Relaxed point defects in LuIn3O6 (I212121)

Each is one defect in a periodic cell, named by the atoms that it adds and removes. Nearby atoms may have rearranged, and its site needn't be the most stable one. Unless it was free, the lattice is the bulk crystal's, which may come from another functional.

In in place of one O atom (In25Lu8O47, charge +2, atomic moments summing to 0.7 μB), loosely relaxed in r2SCAN:
80
Lattice="0 0 -10.2104 0 10.2125 0 10.2207 0 0" pbc="T T T"
In 7.706 0.39 -10.176
In 2.555 4.741 -10.198
In 5.109 2.588 -9.808
In 0.039 7.663 -9.806
O 3.548 1.223 -9.128
O 6.708 3.892 -9.101
O 1.583 6.311 -9.114
O 8.646 8.997 -9.124
O 9.142 1.584 -9.004
O 1.109 3.533 -9.017
O 6.247 6.673 -9
O 3.989 8.649 -9.006
O 1.22 9.12 -8.656
O 6.376 1.136 -8.623
O 3.868 3.974 -8.642
O 9.01 6.224 -8.63
Lu 4.783 0.042 -7.674
In 9.9 0.031 -7.687
In 2.533 2.548 -7.691
In 7.709 2.574 -7.681
In 0.337 5.082 -7.686
Lu 5.463 5.054 -7.672
In 2.491 7.64 -7.681
In 7.72 7.682 -7.656
O 1.22 1.115 -6.704
O 9.01 4.012 -6.687
O 3.82 6.17 -6.747
O 6.371 9.125 -6.619
O 1.089 6.655 -6.353
O 8.671 1.256 -6.25
O 4.003 1.576 -6.327
O 6.244 3.527 -6.308
O 1.573 3.875 -6.261
O 6.697 6.343 -6.279
O 9.135 8.682 -6.35
O 3.492 8.973 -6.303
In 5.034 7.606 -5.783
In 0.017 2.57 -5.485
In 2.529 5.401 -5.164
In 7.724 9.96 -5.18
Lu 2.548 0.33 -5.125
Lu 7.673 4.799 -5.097
In 5.108 2.563 -4.8
In 0.011 7.659 -4.839
O 3.537 3.905 -4.012
O 1.563 8.944 -3.996
O 6.649 1.127 -3.95
O 1.11 1.596 -3.922
O 9.117 3.521 -3.924
O 8.663 6.405 -3.946
O 3.997 6.641 -3.892
O 1.232 6.165 -3.616
O 8.965 9.188 -3.623
O 3.868 1.181 -3.513
O 6.328 3.947 -3.506
In 5.485 7.974 -3.155
Lu 0.363 0.049 -2.581
In 7.73 2.547 -2.568
In 2.518 2.603 -2.571
Lu 9.915 5.047 -2.583
In 4.748 4.973 -2.523
In 2.403 7.538 -2.529
In 5.377 0.401 -2.331
In 8.099 7.793 -2.343
O 6.296 6.408 -1.734
O 3.99 8.97 -1.731
O 8.993 1.108 -1.571
O 1.259 3.998 -1.565
O 3.995 3.482 -1.196
O 1.086 8.631 -1.229
O 6.668 9.073 -1.181
O 1.592 1.233 -1.134
O 6.32 1.738 -1.111
O 8.667 3.873 -1.123
O 3.562 6.285 -1.128
O 9.257 6.607 -1.146
In 0.016 2.553 -0.338
In 5.089 7.625 -0.222
Lu 7.695 5.44 -0.002
Lu 2.549 9.865 -0.022

In in place of one O atom (In25Lu8O47, charge +4, atomic moments summing to 0.7 μB), relaxed in r2SCAN:
80
Lattice="0 0 -10.2104 0 10.2125 0 10.2207 0 0" pbc="T T T"
In 7.713 0.39 -10.191
In 2.556 4.739 -10.204
Lu 7.71 5.429 -10.194
In 5.107 2.583 -9.792
In 0.038 7.66 -9.797
O 8.608 8.984 -9.152
O 3.553 1.222 -9.119
O 6.706 3.879 -9.099
O 1.596 6.315 -9.123
O 9.141 1.576 -9.014
O 1.108 3.54 -9.023
O 6.249 6.673 -8.981
O 3.985 8.65 -8.995
O 1.201 9.115 -8.652
O 6.389 1.106 -8.626
O 3.868 3.98 -8.65
O 9.012 6.235 -8.619
In 9.892 0.039 -7.696
Lu 4.786 0.056 -7.659
In 2.527 2.552 -7.698
In 7.712 2.566 -7.685
Lu 5.464 5.034 -7.66
In 0.335 5.078 -7.692
In 2.471 7.644 -7.675
In 7.72 7.681 -7.636
O 1.215 1.119 -6.719
O 9.004 4.013 -6.697
O 3.809 6.162 -6.746
O 6.345 9.111 -6.53
O 1.082 6.651 -6.36
O 9.131 8.698 -6.357
O 8.672 1.263 -6.253
O 3.992 1.585 -6.324
O 6.251 3.518 -6.304
O 1.569 3.874 -6.268
O 3.494 8.965 -6.289
O 6.678 6.356 -6.243
In 5.017 7.594 -5.795
In 0.016 2.575 -5.494
In 2.516 5.396 -5.184
In 7.744 9.981 -5.176
Lu 2.53 0.339 -5.137
Lu 7.677 4.788 -5.098
In 0.019 7.664 -4.859
In 5.101 2.569 -4.811
O 3.549 3.955 -4.01
O 8.682 6.408 -3.954
O 1.55 8.947 -4.001
O 6.625 1.094 -3.94
O 1.111 1.612 -3.929
O 9.113 3.513 -3.925
O 4.102 6.744 -3.935
O 1.271 6.165 -3.62
O 8.955 9.186 -3.62
O 3.847 1.204 -3.522
O 6.331 3.919 -3.501
In 5.486 7.956 -3.003
Lu 0.364 0.068 -2.588
In 7.736 2.537 -2.566
In 2.507 2.619 -2.578
Lu 9.932 5.03 -2.594
In 4.769 4.944 -2.515
In 2.382 7.566 -2.531
In 8.159 7.766 -2.358
In 5.333 0.446 -2.337
O 6.304 6.395 -1.723
O 4.008 8.987 -1.728
O 8.987 1.101 -1.572
O 1.268 4.003 -1.562
O 6.682 9.05 -1.337
O 4.005 3.473 -1.196
O 3.568 6.29 -1.179
O 1.077 8.637 -1.229
O 1.591 1.24 -1.138
O 6.314 1.711 -1.095
O 8.672 3.868 -1.128
O 9.272 6.594 -1.14
In 0.02 2.554 -0.338
In 5.047 7.576 -0.173
Lu 2.531 9.878 -0.004
